Relaxed point defects in CuInMg2Se4 (I-42m)

Each is one defect in a periodic cell, named by the atoms that it adds and removes. Nearby atoms may have rearranged, and its site needn't be the most stable one. Unless it was free, the lattice is the bulk crystal's, which may come from another functional.

One Cu vacancy (Cu15In16Mg32Se64, charge -1), relaxed in r2SCAN:
127
Lattice="0 -11.7829 -11.722 -11.7829 0 -11.722 11.7829 0 -11.722" pbc="T T T"
Se -1.547 -10.234 -30.757
Cu -2.937 -8.844 -29.315
Se -4.351 -10.239 -27.874
Se 1.538 -10.244 -27.877
Se -1.544 -7.431 -27.873
Mg 2.947 -11.78 -26.38
Mg 0.001 -8.836 -26.381
Se -7.3 -10.378 -24.881
Se -1.4 -10.384 -24.88
Se 4.496 -10.385 -24.877
Se -4.492 -7.294 -24.884
Se 1.395 -7.287 -24.877
Se -1.408 -4.484 -24.878
In 2.948 -8.835 -23.456
In -8.863 -8.864 -23.411
In -2.949 -8.837 -23.448
Cu -0.003 -5.875 -23.444
Cu 5.89 -5.89 -23.437
In -2.921 -2.92 -23.409
Se -10.39 -10.39 -22.034
Se -4.491 -10.38 -22.011
Se 1.405 -10.376 -22.009
Se 7.306 -10.37 -22.012
Se -7.291 -7.29 -22.021
Se -1.405 -7.295 -22.01
Se 4.484 -7.297 -22.005
Se -4.496 -4.493 -22.02
Se 1.41 -4.476 -22.013
Se -1.394 -1.394 -22.032
Mg -2.949 -11.782 -20.511
Mg -8.858 -11.748 -20.55
Mg -11.747 -8.858 -20.549
Mg -5.901 -8.831 -20.52
Mg -0.004 -8.837 -20.509
Mg 5.901 -8.844 -20.523
Mg -8.832 -5.899 -20.52
Mg -2.953 -5.882 -20.52
Mg 2.936 -5.88 -20.524
Mg -5.884 -2.951 -20.518
Mg -0.036 -2.925 -20.548
Mg -2.925 -0.034 -20.549
Se -7.436 -10.237 -19.017
Se -1.545 -10.241 -19.011
Se 4.345 -10.233 -19.017
Se -10.236 -7.435 -19.017
Se -4.345 -7.438 -19.019
Se 1.549 -7.437 -19.018
Se 7.44 -7.44 -19.018
Se -7.438 -4.345 -19.018
Se -1.546 -4.348 -19.016
Se 4.342 -4.344 -19.018
Se -4.347 -1.545 -19.017
Se 1.549 -1.548 -19.035
In -5.891 -11.778 -17.591
Cu -8.836 -8.837 -17.586
Cu -2.947 -8.837 -17.581
Cu 2.939 -8.843 -17.577
In -5.891 -5.892 -17.591
In -0.006 -5.893 -17.591
In 5.891 -5.892 -17.592
Cu -8.837 -2.947 -17.581
Cu -2.946 -2.946 -17.586
Cu 2.938 -2.939 -17.593
In 0.001 0 -17.618
Se 1.543 -4.351 -16.152
Se -7.431 -1.539 -16.151
Se -1.538 -1.537 -16.155
Se 4.349 -1.542 -16.151
Se -4.354 -10.243 -16.149
Se 1.542 -10.239 -16.135
Se -7.433 -7.431 -16.148
Se -1.54 -7.43 -16.149
Se 4.349 -7.432 -16.15
Se -10.245 -4.352 -16.149
Se -4.352 -4.351 -16.148
Se 7.431 -4.35 -16.149
Mg -5.902 -2.952 -14.651
Mg -0.002 -2.946 -14.659
Mg -2.948 -0.002 -14.659
Mg -2.926 -11.748 -14.621
Mg -0.035 -8.86 -14.622
Mg -5.884 -8.83 -14.649
Mg 5.881 -8.845 -14.65
Mg -8.833 -5.883 -14.649
Mg -2.952 -5.9 -14.649
Mg 2.936 -5.901 -14.648
Mg 8.844 -5.882 -14.647
Mg -11.752 -2.924 -14.622
Mg 5.899 -2.937 -14.648
Mg -8.861 -0.035 -14.623
Se 1.405 -7.3 -13.156
Se -1.397 -4.496 -13.157
Se 4.489 -4.49 -13.163
Se -4.496 -1.398 -13.157
Se 1.399 -1.4 -13.157
Se 7.298 -1.406 -13.155
Se -1.379 -10.405 -13.135
Se -4.495 -7.288 -13.145
Se -7.29 -4.494 -13.146
Se -10.407 -1.378 -13.136
In -2.914 -8.869 -11.774
In -8.872 -2.913 -11.775
Cu 0.001 -5.909 -11.723
Cu 5.89 -5.892 -11.733
In -2.949 -2.949 -11.735
In 2.947 -2.947 -11.725
Cu -5.911 -0.001 -11.724
Cu -0.001 0 -11.722
Cu 5.909 0 -11.721
Se -1.412 -7.306 -10.291
Se -4.485 -4.484 -10.283
Se 1.402 -4.488 -10.288
Se -7.308 -1.413 -10.293
Se -1.408 -1.406 -10.288
Se 4.488 -1.402 -10.287
Mg -2.938 -5.901 -8.801
Mg -5.904 -2.938 -8.802
Mg 0 -2.946 -8.788
Mg 2.945 -0.001 -8.787
Se -1.551 -4.346 -7.294
Se -4.347 -1.55 -7.296
Se 1.542 -1.544 -7.289
In 0.005 -5.892 -5.869
Cu -2.941 -2.94 -5.853
In 5.891 -0.005 -5.87
In -0.001 -0.001 -5.84
Se -1.547 -1.543 -4.412

Mg in place of one In atom (Cu16In15Mg33Se64, charge -1), relaxed in r2SCAN:
128
Lattice="0 -11.7829 -11.722 -11.7829 0 -11.722 11.7829 0 -11.722" pbc="T T T"
Cu 0 -11.781 -35.153
Mg -2.916 -11.744 -32.204
Mg -0.033 -8.866 -32.201
Se -1.511 -10.27 -30.723
In -5.873 -11.779 -29.31
Cu -2.908 -8.87 -29.32
Cu 2.92 -8.865 -29.28
In 0.002 -5.909 -29.309
Se 1.513 -10.269 -27.888
Se -4.342 -10.241 -27.864
Se -1.539 -7.436 -27.864
Mg 8.832 -11.778 -26.371
Mg 2.915 -11.744 -26.407
Mg 0.039 -8.868 -26.406
Mg -5.885 -8.841 -26.378
Mg 5.886 -8.836 -26.374
Mg -2.941 -5.894 -26.378
Mg 2.946 -5.897 -26.372
Se -7.288 -10.381 -24.876
Se -1.397 -10.384 -24.885
Se 4.495 -10.389 -24.876
Se -4.492 -7.288 -24.876
Se 1.393 -7.288 -24.875
Se -1.401 -4.491 -24.876
In -2.937 -8.844 -23.46
In 2.949 -8.834 -23.461
In -8.844 -8.844 -23.441
In 8.837 -8.833 -23.436
Cu -0.001 -5.892 -23.442
In 2.948 -2.947 -23.436
Se -10.377 -10.376 -22
Se -4.486 -10.374 -22.008
Se 1.407 -10.374 -22.011
Se 7.294 -10.381 -22.008
Se -7.296 -7.295 -22.008
Se -1.408 -7.295 -22.008
Se 4.485 -7.296 -22.006
Se -4.489 -4.484 -22.008
Se 1.397 -4.486 -22.008
Se -1.407 -1.403 -22.001
Mg 2.951 -11.776 -20.515
Mg -5.897 -8.841 -20.507
Mg 0.003 -8.832 -20.515
Mg 5.9 -8.834 -20.51
Mg -8.841 -5.894 -20.508
Mg -2.943 -5.885 -20.509
Mg 2.945 -5.882 -20.511
Mg 8.838 -5.899 -20.509
Mg 0.033 -2.913 -20.482
Mg 5.882 -2.947 -20.51
Mg 2.914 -0.035 -20.481
Se -7.444 -10.235 -19.018
Se -1.548 -10.235 -19.017
Se 4.348 -10.234 -19.011
Se -10.232 -7.442 -19.017
Se -4.347 -7.435 -19.016
Se 1.545 -7.433 -19.012
Se 7.448 -7.446 -19.006
Se -7.436 -4.345 -19.016
Se -1.551 -4.337 -19.019
Se 4.336 -4.337 -19.006
Se -4.34 -1.544 -19.02
Se 1.511 -1.512 -19.001
Cu -2.95 -8.835 -17.581
Cu 2.947 -8.832 -17.58
In -5.892 -5.89 -17.575
In -0.002 -5.872 -17.59
In 5.892 -5.891 -17.605
Cu -8.833 -2.946 -17.58
Cu -2.922 -2.915 -17.564
Cu 2.909 -2.915 -17.601
Cu 8.835 -2.948 -17.58
Mg -0.001 -0.001 -17.582
In 5.872 -0.001 -17.589
Se -7.437 -7.436 -16.153
Se -4.346 -4.343 -16.154
Se -1.515 -1.514 -16.166
Se -4.356 -10.243 -16.15
Se 1.54 -10.24 -16.145
Se -1.543 -7.426 -16.149
Se 4.354 -7.429 -16.145
Se -10.242 -4.352 -16.148
Se 7.429 -4.352 -16.146
Se 1.539 -4.344 -16.143
Se -7.428 -1.536 -16.148
Se 4.342 -1.541 -16.144
Mg -2.946 -5.881 -14.652
Mg 2.94 -5.886 -14.657
Mg -5.885 -2.943 -14.651
Mg -0.039 -2.914 -14.685
Mg 5.885 -2.94 -14.658
Mg -2.915 -0.038 -14.682
Mg -0.006 -8.831 -14.65
Mg -11.779 -2.947 -14.648
Mg -8.834 -0.001 -14.648
Se -1.401 -10.381 -13.15
Se -4.491 -7.29 -13.154
Se 1.401 -7.29 -13.154
Se -7.291 -4.49 -13.154
Se -1.392 -4.494 -13.152
Se 4.493 -4.493 -13.155
Se -4.494 -1.393 -13.151
Se 1.398 -1.398 -13.164
Se 7.288 -1.4 -13.155
Se -10.382 -1.399 -13.149
Cu -5.891 -5.891 -11.718
Cu 0.002 -5.891 -11.719
Cu 5.892 -5.891 -11.72
In -2.947 -2.948 -11.738
In 2.939 -2.938 -11.739
In 8.844 -2.937 -11.72
Cu -5.891 0.001 -11.719
Cu 0.002 0 -11.73
Cu 5.891 0.001 -11.721
Se -1.397 -7.294 -10.284
Se -4.484 -4.485 -10.282
Se 1.408 -4.485 -10.286
Se -7.295 -1.398 -10.285
Se -1.406 -1.406 -10.289
Se 4.486 -1.405 -10.287
Mg -0.003 -2.948 -8.792
Mg 5.894 -2.938 -8.786
Mg -2.951 -0.004 -8.793
Se -1.544 -4.348 -7.289
Se -4.348 -1.547 -7.291
Se 1.549 -1.545 -7.295
In 0 0.001 -5.867
Se -1.541 -1.539 -4.423
